Relaxed point defects in MgSe (P63/mmc)

Each is one defect in a periodic cell, named by the atoms that it adds and removes. Nearby atoms may have rearranged, and its site needn't be the most stable one. Unless it was free, the lattice is the bulk crystal's, which may come from another functional.

One Se vacancy (Mg56Se55, charge +2), relaxed in r2SCAN:
111
Lattice="-7.7298 -6.6942 0 -9.6623 3.3471 0 -1.9325 3.3471 -25.3613" pbc="T T T"
Se -5.796 3.347 -25.331
Mg -11.595 -2.233 -23.739
Mg -17.393 1.114 -23.742
Mg -13.526 1.115 -23.74
Mg -9.665 1.116 -23.74
Mg -5.799 1.114 -23.74
Mg -11.595 4.46 -23.74
Mg -7.73 4.464 -23.74
Se -13.527 -1.113 -22.203
Se -9.665 -1.121 -22.207
Se -15.463 2.232 -22.207
Se -11.596 2.23 -22.207
Se -7.736 2.229 -22.205
Se -3.861 2.227 -22.204
Se -9.659 5.577 -22.207
Mg -9.663 -3.351 -20.615
Mg -15.462 -0.003 -20.615
Mg -11.597 -0.005 -20.615
Mg -7.733 -0.003 -20.616
Mg -13.53 3.345 -20.615
Mg -9.663 3.345 -20.615
Mg -5.8 3.345 -20.615
Se -11.598 -2.239 -19.021
Se -7.734 -2.238 -19.023
Se -13.532 1.111 -19.024
Se -9.666 1.108 -19.022
Se -5.801 1.109 -19.023
Se -11.598 4.454 -19.024
Se -7.733 4.456 -19.02
Mg -9.662 -3.352 -17.43
Mg -15.462 -0.003 -17.429
Mg -11.598 -0.003 -17.429
Mg -7.731 -0.001 -17.43
Mg -13.529 3.345 -17.428
Mg -9.663 3.344 -17.429
Mg -5.799 3.345 -17.429
Se -17.393 -1.12 -15.837
Se -13.53 -1.114 -15.837
Se -9.663 -1.117 -15.838
Se -5.803 -1.118 -15.84
Se -11.591 2.227 -15.841
Se -7.727 2.231 -15.838
Se -3.863 2.236 -15.841
Mg -15.459 -2.233 -14.303
Mg -11.592 -2.231 -14.305
Mg -7.731 -2.232 -14.305
Mg -13.528 1.115 -14.304
Mg -9.662 1.114 -14.304
Mg -5.797 1.117 -14.305
Mg -11.593 4.462 -14.305
Se -13.513 -3.335 -12.674
Se -9.651 -3.344 -12.661
Se -15.477 0.003 -12.671
Se -11.595 -0.011 -12.659
Se -7.738 0.006 -12.658
Se -3.862 0 -12.713
Se -9.654 3.33 -12.672
Mg -17.374 -1.126 -11.153
Mg -13.542 -1.126 -11.154
Mg -5.816 -1.095 -11.196
Mg -11.601 2.204 -11.195
Mg -3.835 2.239 -11.197
Mg -7.727 2.251 -11.154
Mg -9.662 -1.117 -11.128
Se -1.91 1.023 -9.571
Se -13.617 1.152 -9.571
Se -5.717 1.174 -9.572
Se -15.453 -2.232 -9.495
Se -11.548 -2.198 -9.428
Se -7.785 -2.205 -9.421
Se -9.658 1.057 -9.42
Mg -9.657 -3.589 -8.114
Mg -11.808 0.123 -8.114
Mg -7.515 0.125 -8.113
Mg -13.508 -3.325 -7.972
Mg -5.819 -3.343 -7.97
Mg -3.861 0.002 -7.974
Mg -9.648 3.327 -7.971
Se -11.53 -4.422 -6.342
Se -7.759 -4.436 -6.342
Se -13.481 -1.087 -6.343
Se -5.848 -1.074 -6.342
Se -11.598 2.175 -6.342
Se -7.724 2.183 -6.343
Mg -13.511 -3.325 -4.713
Mg -5.82 -3.344 -4.715
Mg -3.862 0.001 -4.709
Mg -9.649 3.326 -4.713
Mg -9.658 -3.589 -4.57
Mg -11.81 0.123 -4.569
Mg -7.515 0.126 -4.571
Se -11.549 -2.2 -3.256
Se -7.787 -2.205 -3.263
Se -9.66 1.056 -3.262
Se -15.455 -2.232 -3.188
Se -9.641 -5.672 -3.113
Se -3.957 -2.195 -3.112
Se -5.717 1.173 -3.11
Mg -9.663 -1.118 -1.555
Mg -11.566 -4.457 -1.485
Mg -7.714 -4.474 -1.531
Mg -13.544 -1.126 -1.529
Mg -5.818 -1.096 -1.487
Mg -1.941 -1.143 -1.489
Mg -7.728 2.251 -1.53
Se -13.515 -3.335 -0.01
Se -9.651 -3.346 -0.023
Se -5.818 -3.344 -0.012
Se -11.596 -0.01 -0.024
Se -7.74 0.006 -0.026
Se -9.655 3.33 -0.011

One interstitial Se atom (Mg56Se57, charge -2), relaxed in r2SCAN:
113
Lattice="-7.7298 -6.6942 0 -9.6623 3.3471 0 -1.9325 3.3471 -25.3613" pbc="T T T"
Mg -17.459 1.085 -23.917
Mg -13.476 1.074 -23.919
Mg -5.786 1.16 -23.899
Mg -11.576 -2.239 -23.789
Mg -9.626 1.087 -23.799
Mg -11.619 4.444 -23.806
Mg -7.721 4.48 -23.805
Se -15.472 2.199 -22.903
Se -13.49 -1.124 -22.257
Se -11.571 2.185 -22.258
Se -7.704 2.253 -22.251
Se -9.705 5.576 -22.255
Se -9.646 -1.132 -22.227
Se -3.874 2.234 -22.245
Mg -15.448 -0.061 -20.868
Mg -13.42 3.365 -20.829
Mg -7.752 0.064 -20.741
Mg -9.658 3.351 -20.608
Mg -9.671 -3.374 -20.485
Mg -11.533 -0.023 -20.486
Mg -5.825 3.404 -20.496
Se -15.397 2.219 -19.82
Se -9.535 1.14 -19.055
Se -7.817 4.613 -19.066
Se -11.587 -2.256 -19.029
Se -11.661 4.338 -19.046
Se -8.173 -2.379 -18.601
Se -13.083 0.82 -18.607
Se -5.849 1.606 -18.639
Mg -15.503 0.203 -17.632
Mg -13.692 3.212 -17.637
Mg -7.627 0.006 -17.502
Mg -9.673 3.355 -17.371
Mg -9.875 -3.536 -17.251
Mg -5.862 3.645 -17.263
Mg -11.297 -0.105 -17.234
Se -5.798 -1.109 -15.8
Se -17.388 -1.159 -15.736
Se -7.795 2.245 -15.72
Se -3.884 2.22 -15.654
Se -11.565 2.273 -15.728
Se -13.547 -1.106 -15.628
Se -9.648 -1.107 -15.606
Mg -7.701 -2.277 -14.26
Mg -5.847 1.123 -14.26
Mg -13.501 1.163 -14.271
Mg -15.488 -2.247 -14.217
Mg -11.611 -2.234 -14.187
Mg -9.69 1.161 -14.203
Mg -11.571 4.461 -14.227
Se -9.655 -3.344 -12.581
Se -15.465 0.016 -12.614
Se -11.615 0.014 -12.572
Se -7.722 -0.004 -12.612
Se -3.88 -0.004 -12.615
Se -5.812 3.333 -12.575
Se -9.666 3.354 -12.546
Mg -7.728 -4.448 -11.08
Mg -13.538 -1.111 -11.093
Mg -9.663 -1.111 -11.098
Mg -5.801 -1.112 -11.095
Mg -11.614 2.236 -11.08
Mg -7.73 2.221 -11.078
Mg -3.868 2.226 -11.096
Se -15.46 -2.222 -9.475
Se -11.601 -2.232 -9.485
Se -7.732 -2.228 -9.476
Se -13.534 1.116 -9.473
Se -9.662 1.114 -9.476
Se -5.795 1.112 -9.474
Se -1.942 1.116 -9.471
Mg -13.523 -3.343 -7.955
Mg -9.67 -3.343 -7.958
Mg -11.598 -0.003 -7.956
Mg -7.73 0 -7.961
Mg -3.868 -0.002 -7.951
Mg -9.662 3.35 -7.958
Mg -5.801 -3.346 -7.949
Se -9.667 -1.11 -6.357
Se -5.797 -1.121 -6.353
Se -7.719 2.237 -6.359
Se -11.593 -4.463 -6.342
Se -7.734 -4.458 -6.345
Se -13.524 -1.113 -6.341
Se -11.59 2.234 -6.345
Mg -5.796 -3.353 -4.755
Mg -13.525 -3.349 -4.755
Mg -9.676 -3.341 -4.768
Mg -11.595 -0.007 -4.755
Mg -7.73 -0.004 -4.784
Mg -3.865 -0.022 -4.766
Mg -9.646 3.348 -4.77
Se -9.66 -5.586 -3.208
Se -15.458 -2.237 -3.212
Se -11.597 -2.238 -3.208
Se -7.755 -2.224 -3.239
Se -3.863 -2.242 -3.21
Se -9.637 1.124 -3.235
Se -5.795 1.081 -3.238
Mg -7.737 -4.459 -1.651
Mg -11.597 -4.486 -1.646
Mg -13.527 -1.126 -1.57
Mg -9.637 -1.114 -1.633
Mg -5.816 -1.107 -1.635
Mg -1.923 -1.123 -1.648
Mg -7.73 2.196 -1.636
Se -13.531 -3.45 -0.176
Se -5.873 -3.306 -0.177
Se -11.515 0.031 -0.169
Se -9.655 -3.368 -0.065
Se -3.848 -0.005 -0.064
Se -9.674 3.343 -0.069
Se -7.727 -0.008 -0.034

One interstitial Se atom (Mg56Se57, charge -1, atomic moments summing to 0.6 μB), relaxed in r2SCAN:
113
Lattice="-7.7298 -6.6942 0 -9.6623 3.3471 0 -1.9325 3.3471 -25.3613" pbc="T T T"
Mg -17.6 1.021 -23.873
Mg -13.371 1 -23.895
Mg -5.785 1.312 -23.876
Mg -11.595 -2.234 -23.759
Mg -9.624 1.103 -23.809
Mg -11.624 4.427 -23.807
Mg -7.738 4.5 -23.808
Se -15.483 2.218 -23.469
Se -13.533 -1.126 -22.181
Se -9.665 -1.106 -22.176
Se -11.599 2.21 -22.187
Se -7.722 2.239 -22.184
Se -3.852 2.223 -22.179
Se -9.679 5.586 -22.182
Se -15.452 2.235 -20.879
Mg -9.666 3.344 -20.621
Mg -9.627 -3.3 -20.542
Mg -15.468 -0.212 -20.509
Mg -11.656 0.009 -20.545
Mg -7.903 0.114 -20.495
Mg -5.777 3.289 -20.547
Mg -13.33 3.441 -20.501
Se -11.598 -2.235 -18.986
Se -9.695 1.148 -18.946
Se -7.749 4.424 -18.946
Se -11.55 4.464 -18.941
Se -7.869 -2.294 -18.737
Se -13.404 1.029 -18.732
Se -5.796 1.265 -18.736
Mg -9.715 -3.346 -17.287
Mg -15.471 0.009 -17.329
Mg -11.568 -0.04 -17.285
Mg -7.726 0.007 -17.323
Mg -13.532 3.337 -17.327
Mg -9.663 3.348 -17.327
Mg -5.781 3.395 -17.289
Se -17.383 -1.137 -15.728
Se -13.541 -1.14 -15.709
Se -9.683 -1.089 -15.707
Se -5.802 -1.114 -15.733
Se -7.76 2.233 -15.726
Se -3.838 2.236 -15.714
Se -11.582 2.257 -15.727
Mg -15.475 -2.243 -14.182
Mg -11.598 -2.229 -14.173
Mg -7.729 -2.237 -14.2
Mg -13.523 1.125 -14.202
Mg -9.671 1.138 -14.179
Mg -5.807 1.119 -14.201
Mg -11.577 4.461 -14.182
Se -9.657 -3.342 -12.611
Se -15.457 0.003 -12.617
Se -11.604 0.006 -12.61
Se -7.734 -0.001 -12.616
Se -3.868 0.005 -12.617
Se -5.8 3.341 -12.611
Se -9.664 3.35 -12.586
Mg -7.727 -4.456 -11.06
Mg -13.531 -1.112 -11.064
Mg -9.663 -1.114 -11.063
Mg -5.797 -1.114 -11.068
Mg -11.602 2.234 -11.06
Mg -7.729 2.229 -11.057
Mg -3.865 2.23 -11.065
Se -15.458 -2.225 -9.499
Se -11.598 -2.232 -9.505
Se -7.729 -2.232 -9.5
Se -13.525 1.119 -9.498
Se -9.665 1.119 -9.5
Se -5.794 1.116 -9.499
Se -1.934 1.119 -9.494
Mg -7.729 0.002 -7.957
Mg -13.52 -3.341 -7.94
Mg -9.667 -3.344 -7.943
Mg -5.795 -3.35 -7.937
Mg -11.599 0.002 -7.94
Mg -3.862 -0.002 -7.941
Mg -9.659 3.353 -7.941
Se -11.593 -4.465 -6.362
Se -7.731 -4.453 -6.36
Se -13.523 -1.111 -6.359
Se -9.671 -1.103 -6.388
Se -5.795 -1.126 -6.386
Se -11.585 2.235 -6.361
Se -7.71 2.243 -6.386
Mg -9.692 -3.329 -4.769
Mg -7.728 -0.001 -4.805
Mg -3.865 -0.037 -4.767
Mg -9.629 3.359 -4.769
Mg -5.789 -3.352 -4.745
Mg -13.522 -3.34 -4.745
Mg -11.598 -0.006 -4.745
Se -7.773 -2.212 -3.282
Se -9.62 1.137 -3.276
Se -5.795 1.065 -3.279
Se -9.659 -5.584 -3.215
Se -15.45 -2.232 -3.22
Se -11.602 -2.229 -3.22
Se -3.863 -2.245 -3.219
Mg -11.593 -4.477 -1.683
Mg -7.735 -4.457 -1.682
Mg -9.618 -1.11 -1.657
Mg -5.828 -1.086 -1.66
Mg -1.923 -1.13 -1.679
Mg -7.737 2.187 -1.655
Mg -13.53 -1.121 -1.458
Se -13.524 -3.537 -0.234
Se -5.957 -3.248 -0.237
Se -11.432 0.067 -0.227
Se -9.643 -3.384 -0.052
Se -3.836 0.022 -0.052
Se -0.039 -0.006 -0.057
Se -7.729 0.001 -0.004

One interstitial Mg atom (Mg57Se56, charge +2), relaxed in r2SCAN:
113
Lattice="-7.7298 -6.6942 0 -9.6623 3.3471 0 -1.9325 3.3471 -25.3613" pbc="T T T"
Se -15.46 0.015 -25.328
Se -7.703 -0.027 -25.329
Se -13.551 3.319 -25.33
Mg -11.596 -2.247 -23.908
Mg -9.652 1.113 -23.886
Mg -11.592 4.433 -23.887
Mg -7.746 4.452 -23.887
Mg -17.416 1.081 -23.836
Mg -13.497 1.093 -23.836
Mg -5.803 1.129 -23.832
Se -13.504 -1.14 -22.256
Se -9.685 -1.143 -22.258
Se -3.869 2.243 -22.252
Se -11.554 2.19 -22.234
Se -7.729 2.267 -22.234
Se -9.713 5.547 -22.234
Se -15.456 2.217 -21.934
Mg -15.47 -0.283 -20.783
Mg -7.956 0.126 -20.776
Mg -13.295 3.454 -20.774
Mg -9.721 -3.352 -20.696
Mg -11.571 -0.065 -20.697
Mg -5.768 3.38 -20.697
Mg -9.665 3.336 -20.65
Mg -5.797 -1.132 -19.112
Se -11.601 -2.25 -19.019
Se -7.883 -2.323 -19.01
Se -13.387 1.012 -19.01
Se -9.69 1.109 -19.019
Se -5.807 1.267 -19.01
Se -7.727 4.421 -19.019
Se -11.582 4.464 -19.019
Mg -9.666 3.336 -17.378
Mg -9.725 -3.355 -17.329
Mg -15.471 -0.241 -17.271
Mg -11.566 -0.064 -17.328
Mg -7.921 0.106 -17.276
Mg -13.332 3.436 -17.278
Mg -5.771 3.386 -17.328
Se -5.795 -1.128 -16.076
Se -17.436 -1.145 -15.81
Se -13.51 -1.135 -15.788
Se -9.68 -1.139 -15.785
Se -11.56 2.197 -15.809
Se -3.87 2.238 -15.791
Se -7.732 2.261 -15.812
Mg -7.74 -2.258 -14.211
Mg -15.475 -2.242 -14.159
Mg -13.511 1.103 -14.211
Mg -9.655 1.115 -14.159
Mg -5.806 1.116 -14.213
Mg -11.592 4.437 -14.159
Mg -11.596 -2.245 -14.138
Se -9.661 -3.364 -12.655
Se -15.46 0.011 -12.706
Se -11.594 -0.008 -12.655
Se -7.709 -0.024 -12.706
Se -3.886 -0.024 -12.705
Se -5.804 3.334 -12.654
Se -9.664 3.334 -12.642
Mg -13.527 -1.124 -11.053
Mg -9.66 -1.132 -11.053
Mg -5.797 -1.128 -11.058
Mg -3.87 2.216 -11.053
Mg -7.731 -4.47 -11.047
Mg -11.601 2.215 -11.047
Mg -7.724 2.216 -11.047
Se -15.459 -2.236 -9.517
Se -11.595 -2.244 -9.511
Se -7.725 -2.241 -9.517
Se -13.531 1.106 -9.516
Se -9.654 1.1 -9.517
Se -5.797 1.1 -9.515
Se -1.939 1.1 -9.517
Mg -13.526 -3.356 -7.934
Mg -9.663 -3.359 -7.934
Mg -5.796 -3.358 -7.931
Mg -11.591 -0.014 -7.935
Mg -7.729 -0.012 -7.928
Mg -3.864 -0.011 -7.93
Mg -9.661 3.336 -7.936
Se -11.592 -4.468 -6.34
Se -7.727 -4.471 -6.344
Se -13.523 -1.122 -6.34
Se -9.657 -1.126 -6.336
Se -5.793 -1.122 -6.337
Se -11.591 2.223 -6.345
Se -7.728 2.226 -6.34
Mg -13.526 -3.359 -4.755
Mg -9.659 -3.362 -4.752
Mg -5.796 -3.36 -4.755
Mg -11.594 -0.012 -4.756
Mg -3.862 -0.01 -4.752
Mg -9.663 3.335 -4.754
Mg -7.728 -0.011 -4.749
Se -9.662 -5.593 -3.173
Se -15.455 -2.243 -3.163
Se -11.597 -2.242 -3.163
Se -7.72 -2.249 -3.163
Se -3.864 -2.248 -3.163
Se -9.669 1.098 -3.165
Se -5.798 1.112 -3.163
Mg -11.593 -4.471 -1.634
Mg -7.726 -4.482 -1.634
Mg -13.526 -1.13 -1.626
Mg -9.668 -1.133 -1.638
Mg -5.792 -1.132 -1.638
Mg -1.939 -1.132 -1.634
Mg -7.731 2.223 -1.638
Se -9.657 -3.358 -0.03
Se -7.731 -0.014 -0.04
Se -3.872 -0.012 -0.03
Se -9.663 3.327 -0.03

Se in place of one Mg atom (Mg55Se57, charge +2), relaxed in r2SCAN:
112
Lattice="-7.7298 -6.6942 0 -9.6623 3.3471 0 -1.9325 3.3471 -25.3613" pbc="T T T"
Se -7.785 -0.011 -25.358
Se -9.646 3.398 -25.355
Se -9.661 -3.346 -25.343
Se -15.46 -0.009 -25.336
Se -11.589 0.006 -25.335
Se -13.534 3.352 -25.334
Mg -5.88 1.045 -23.895
Mg -9.679 1.224 -23.889
Mg -7.624 4.423 -23.895
Mg -11.602 -2.22 -23.839
Mg -17.381 1.119 -23.843
Mg -13.528 1.117 -23.808
Mg -11.599 4.457 -23.839
Se -13.552 -1.119 -22.201
Se -11.568 2.229 -22.195
Se -7.717 2.233 -22.227
Se -15.459 2.254 -22.204
Se -9.673 -1.156 -22.149
Se -3.813 2.27 -22.134
Se -9.712 5.616 -22.143
Se -9.668 -3.346 -20.569
Mg -15.415 0.005 -20.63
Mg -11.626 0.044 -20.629
Mg -7.715 0.041 -20.629
Mg -13.55 3.308 -20.625
Mg -9.634 3.318 -20.624
Mg -5.835 3.342 -20.622
Se -7.752 -2.253 -19.062
Se -11.574 -2.245 -19.05
Se -13.537 1.115 -19.006
Se -9.672 1.127 -19.017
Se -5.817 1.099 -19.005
Se -7.713 4.449 -19.011
Se -11.596 4.476 -19.045
Mg -9.664 -3.357 -17.261
Mg -15.406 -0.07 -17.339
Mg -11.565 0.077 -17.341
Mg -7.767 0.06 -17.345
Mg -13.615 3.332 -17.339
Mg -9.591 3.341 -17.343
Mg -5.842 3.277 -17.338
Se -13.477 -1.142 -15.877
Se -5.843 -1.149 -15.871
Se -11.606 2.28 -15.874
Se -17.375 -1.122 -15.843
Se -9.666 -1.106 -15.844
Se -7.737 2.227 -15.796
Se -3.877 2.217 -15.84
Mg -15.454 -2.233 -14.19
Mg -11.596 -2.236 -14.202
Mg -7.73 -2.229 -14.202
Mg -13.528 1.115 -14.227
Mg -9.669 1.117 -14.19
Mg -5.8 1.106 -14.191
Mg -11.592 4.46 -14.201
Se -9.661 -3.348 -12.686
Se -15.45 -0.003 -12.692
Se -11.599 0.006 -12.693
Se -7.73 -0.004 -12.673
Se -3.872 -0.007 -12.691
Se -9.668 3.347 -12.673
Se -5.795 3.347 -12.673
Mg -7.729 -4.465 -11.069
Mg -13.527 -1.116 -11.068
Mg -9.663 -1.116 -11.069
Mg -5.796 -1.117 -11.067
Mg -11.597 2.23 -11.068
Mg -7.73 2.23 -11.065
Mg -3.865 2.23 -11.069
Se -15.46 -2.231 -9.517
Se -11.592 -2.23 -9.52
Se -7.728 -2.234 -9.521
Se -13.526 1.115 -9.518
Se -9.664 1.116 -9.516
Se -5.795 1.116 -9.516
Se -1.935 1.116 -9.519
Mg -13.525 -3.345 -7.943
Mg -9.661 -3.345 -7.943
Mg -5.796 -3.347 -7.942
Mg -11.593 0.001 -7.942
Mg -7.729 0.001 -7.943
Mg -3.862 0.002 -7.941
Mg -9.662 3.349 -7.944
Se -11.591 -4.454 -6.334
Se -7.726 -4.456 -6.335
Se -13.521 -1.11 -6.333
Se -9.66 -1.111 -6.334
Se -5.793 -1.11 -6.33
Se -11.591 2.237 -6.334
Se -7.726 2.237 -6.335
Mg -13.526 -3.345 -4.755
Mg -9.66 -3.345 -4.755
Mg -5.795 -3.347 -4.753
Mg -11.592 0.003 -4.753
Mg -7.729 0.003 -4.753
Mg -3.862 0.004 -4.753
Mg -9.661 3.35 -4.758
Se -9.662 -5.578 -3.152
Se -15.461 -2.23 -3.152
Se -9.659 1.118 -3.151
Se -11.594 -2.23 -3.139
Se -7.731 -2.227 -3.148
Se -3.866 -2.236 -3.147
Se -5.791 1.118 -3.147
Mg -11.589 -4.462 -1.621
Mg -7.748 -4.473 -1.629
Mg -13.531 -1.12 -1.623
Mg -9.662 -1.111 -1.623
Mg -5.797 -1.115 -1.639
Mg -1.913 -1.125 -1.63
Mg -7.729 2.253 -1.627
Se -3.824 -0.038 0.002

Se in place of one Mg atom (Mg55Se57, charge -2), loosely relaxed in r2SCAN:
112
Lattice="-7.7298 -6.6942 0 -9.6623 3.3471 0 -1.9325 3.3471 -25.3613" pbc="T T T"
Mg -5.855 1.071 -23.864
Mg -9.647 1.17 -23.876
Mg -11.562 -2.246 -23.77
Mg -17.384 1.074 -23.763
Mg -13.541 1.139 -23.834
Mg -11.57 4.507 -23.78
Mg -7.763 4.489 -23.791
Se -9.579 -0.969 -22.497
Se -3.972 2.09 -22.502
Se -13.577 -1.059 -22.37
Se -11.592 2.257 -22.254
Se -9.624 5.547 -22.278
Se -15.445 2.215 -22.22
Se -7.745 2.224 -22.227
Mg -11.551 0.038 -20.798
Mg -5.806 3.289 -20.799
Mg -7.772 -0.105 -20.684
Mg -15.504 -0.021 -20.678
Mg -13.472 3.448 -20.683
Mg -9.673 3.411 -20.66
Se -11.224 -2.447 -20.208
Se -13.468 1.073 -19.054
Se -7.6 -2.214 -18.956
Se -9.628 1.058 -19.034
Se -5.756 1.119 -19.035
Se -11.57 4.36 -18.952
Se -7.671 4.437 -19.032
Se -11.598 -2.231 -17.945
Mg -9.401 -3.477 -17.597
Mg -7.692 -0.078 -17.409
Mg -15.375 0.011 -17.429
Mg -11.553 0.234 -17.365
Mg -9.657 3.314 -17.435
Mg -13.487 3.351 -17.417
Mg -5.962 3.185 -17.337
Se -17.372 -1.142 -15.8
Se -5.739 -1.127 -15.783
Se -7.756 2.198 -15.782
Se -13.59 -1.088 -15.653
Se -11.563 2.226 -15.73
Se -9.546 -1.071 -15.642
Se -3.889 2.106 -15.638
Mg -11.558 -2.257 -14.296
Mg -15.452 -2.236 -14.218
Mg -7.687 -2.24 -14.241
Mg -13.523 1.105 -14.198
Mg -9.644 1.078 -14.182
Mg -5.775 1.066 -14.2
Mg -11.587 4.471 -14.218
Se -9.644 -3.364 -12.611
Se -15.476 -0.001 -12.593
Se -11.579 -0.025 -12.598
Se -7.679 0.001 -12.583
Se -3.837 -0.05 -12.573
Se -9.643 3.335 -12.636
Se -5.788 3.335 -12.612
Mg -7.725 -4.472 -11.073
Mg -13.515 -1.135 -11.087
Mg -9.643 -1.133 -11.084
Mg -5.777 -1.13 -11.051
Mg -11.576 2.202 -11.07
Mg -7.698 2.227 -11.076
Mg -3.851 2.217 -11.091
Se -15.446 -2.241 -9.491
Se -11.577 -2.247 -9.491
Se -7.72 -2.239 -9.477
Se -13.513 1.092 -9.475
Se -9.641 1.104 -9.494
Se -5.772 1.108 -9.474
Se -1.913 1.101 -9.491
Mg -13.51 -3.355 -7.939
Mg -9.649 -3.359 -7.937
Mg -5.783 -3.357 -7.933
Mg -11.577 -0.014 -7.939
Mg -7.713 -0.007 -7.934
Mg -3.847 -0.011 -7.936
Mg -9.647 3.338 -7.939
Se -11.577 -4.468 -6.351
Se -13.514 -1.119 -6.353
Se -9.648 -1.115 -6.35
Se -11.575 2.232 -6.355
Se -7.718 2.232 -6.352
Se -7.716 -4.464 -6.35
Se -5.783 -1.115 -6.345
Mg -9.65 -3.356 -4.738
Mg -13.523 -3.349 -4.746
Mg -5.787 -3.345 -4.739
Mg -11.581 0 -4.743
Mg -7.724 0 -4.737
Mg -3.851 0.004 -4.738
Mg -9.658 3.345 -4.736
Se -9.654 -5.582 -3.204
Se -15.459 -2.227 -3.222
Se -11.592 -2.243 -3.235
Se -7.72 -2.232 -3.209
Se -3.844 -2.224 -3.228
Se -9.653 1.113 -3.208
Se -5.798 1.12 -3.212
Mg -11.601 -4.455 -1.59
Mg -7.728 -4.461 -1.586
Mg -13.509 -1.114 -1.626
Mg -9.665 -1.131 -1.612
Mg -5.777 -1.103 -1.608
Mg -1.94 -1.117 -1.572
Mg -7.731 2.245 -1.606
Se -13.554 -3.32 -0.098
Se -9.675 -3.344 -0.096
Se -5.756 -3.331 -0.13
Se -11.576 -0.043 -0.119
Se -7.734 0.003 -0.078
Se -3.886 0.024 -0.09
Se -9.656 3.345 -0.094

Se in place of one Mg atom (Mg55Se57, charge -4), loosely relaxed in r2SCAN:
112
Lattice="-7.7298 -6.6942 0 -9.6623 3.3471 0 -1.9325 3.3471 -25.3613" pbc="T T T"
Se -9.67 -3.319 -25.305
Mg -5.981 0.961 -23.796
Mg -13.493 1.078 -23.796
Mg -7.479 4.453 -23.772
Mg -9.693 1.908 -23.711
Mg -11.704 4.577 -23.578
Mg -11.353 -2.331 -23.354
Mg -17.695 0.947 -23.285
Se -9.681 -0.357 -23.017
Se -4.192 2.002 -22.314
Se -9.395 5.269 -22.325
Se -15.544 2.067 -22.182
Se -11.755 2.328 -22.198
Se -13.403 -1.112 -22.128
Se -7.664 2.223 -22.101
Se -9.649 -2.636 -21.143
Mg -11.194 -0.52 -20.754
Mg -8.062 -0.468 -20.802
Mg -9.69 3.249 -20.589
Mg -13.617 3.307 -20.574
Mg -15.471 -0.096 -20.539
Mg -5.778 3.286 -20.545
Se -9.644 0.941 -19.064
Se -13.517 1.055 -18.942
Se -5.795 1.063 -18.921
Se -11.596 4.148 -18.924
Se -7.774 4.364 -18.93
Mg -9.661 -3.405 -18.794
Se -7.431 -2.257 -18.727
Se -11.897 -2.236 -18.721
Mg -7.698 -0.054 -17.413
Mg -11.609 -0.007 -17.423
Mg -13.571 3.279 -17.379
Mg -15.345 -0.083 -17.306
Mg -5.855 3.216 -17.295
Mg -9.684 3.336 -17.34
Se -9.659 -1.082 -15.762
Se -7.762 2.172 -15.771
Se -17.346 -1.195 -15.714
Se -13.539 -1.135 -15.66
Se -5.766 -1.142 -15.665
Se -3.915 2.148 -15.704
Se -11.595 2.173 -15.741
Mg -11.531 -2.289 -14.34
Mg -7.772 -2.279 -14.341
Mg -11.592 4.467 -14.311
Mg -15.487 -2.249 -14.231
Mg -9.679 1.042 -14.248
Mg -13.526 1.09 -14.194
Mg -5.771 1.087 -14.228
Se -9.66 -3.357 -12.616
Se -15.477 -0.004 -12.576
Se -11.599 -0.029 -12.588
Se -7.72 -0.016 -12.604
Se -3.836 -0.023 -12.576
Se -9.669 3.311 -12.607
Se -5.804 3.335 -12.608
Mg -7.734 -4.478 -11.096
Mg -13.536 -1.126 -11.092
Mg -9.652 -1.124 -11.094
Mg -5.795 -1.122 -11.086
Mg -11.584 2.213 -11.079
Mg -7.728 2.22 -11.101
Mg -3.862 2.228 -11.098
Se -15.461 -2.233 -9.488
Se -11.59 -2.233 -9.487
Se -7.733 -2.226 -9.481
Se -13.523 1.117 -9.479
Se -9.652 1.114 -9.484
Se -5.79 1.12 -9.484
Se -1.924 1.126 -9.488
Mg -13.526 -3.334 -7.932
Mg -9.654 -3.336 -7.92
Mg -5.796 -3.332 -7.927
Mg -11.59 0.011 -7.936
Mg -7.721 0.009 -7.921
Mg -3.86 0.013 -7.93
Mg -9.652 3.364 -7.93
Se -11.58 -4.431 -6.353
Se -13.536 -1.083 -6.368
Se -9.659 -1.079 -6.356
Se -5.787 -1.081 -6.353
Se -11.572 2.271 -6.374
Se -7.724 2.26 -6.351
Se -7.718 -4.437 -6.35
Mg -13.549 -3.296 -4.723
Mg -9.651 -3.319 -4.694
Mg -5.789 -3.299 -4.697
Mg -7.728 0.04 -4.701
Mg -11.579 0.063 -4.734
Mg -3.83 0.059 -4.711
Mg -9.665 3.392 -4.701
Se -11.63 -2.162 -3.284
Se -3.82 -2.161 -3.269
Se -9.63 -5.547 -3.182
Se -15.477 -2.195 -3.199
Se -7.729 -2.188 -3.245
Se -9.655 1.178 -3.187
Se -5.786 1.169 -3.227
Mg -13.466 -1.095 -1.553
Mg -9.695 -1.085 -1.591
Mg -5.734 -1.071 -1.588
Mg -11.653 -4.424 -1.547
Mg -1.934 -1.086 -1.507
Mg -7.712 2.391 -1.529
Mg -7.764 -4.355 -1.4
Se -5.683 -3.279 -0.255
Se -9.809 -3.261 -0.217
Se -7.718 0.13 -0.24
Se -3.839 0.039 -0.063
Se -13.528 -3.306 -0.018
Se -11.57 0.04 -0.049
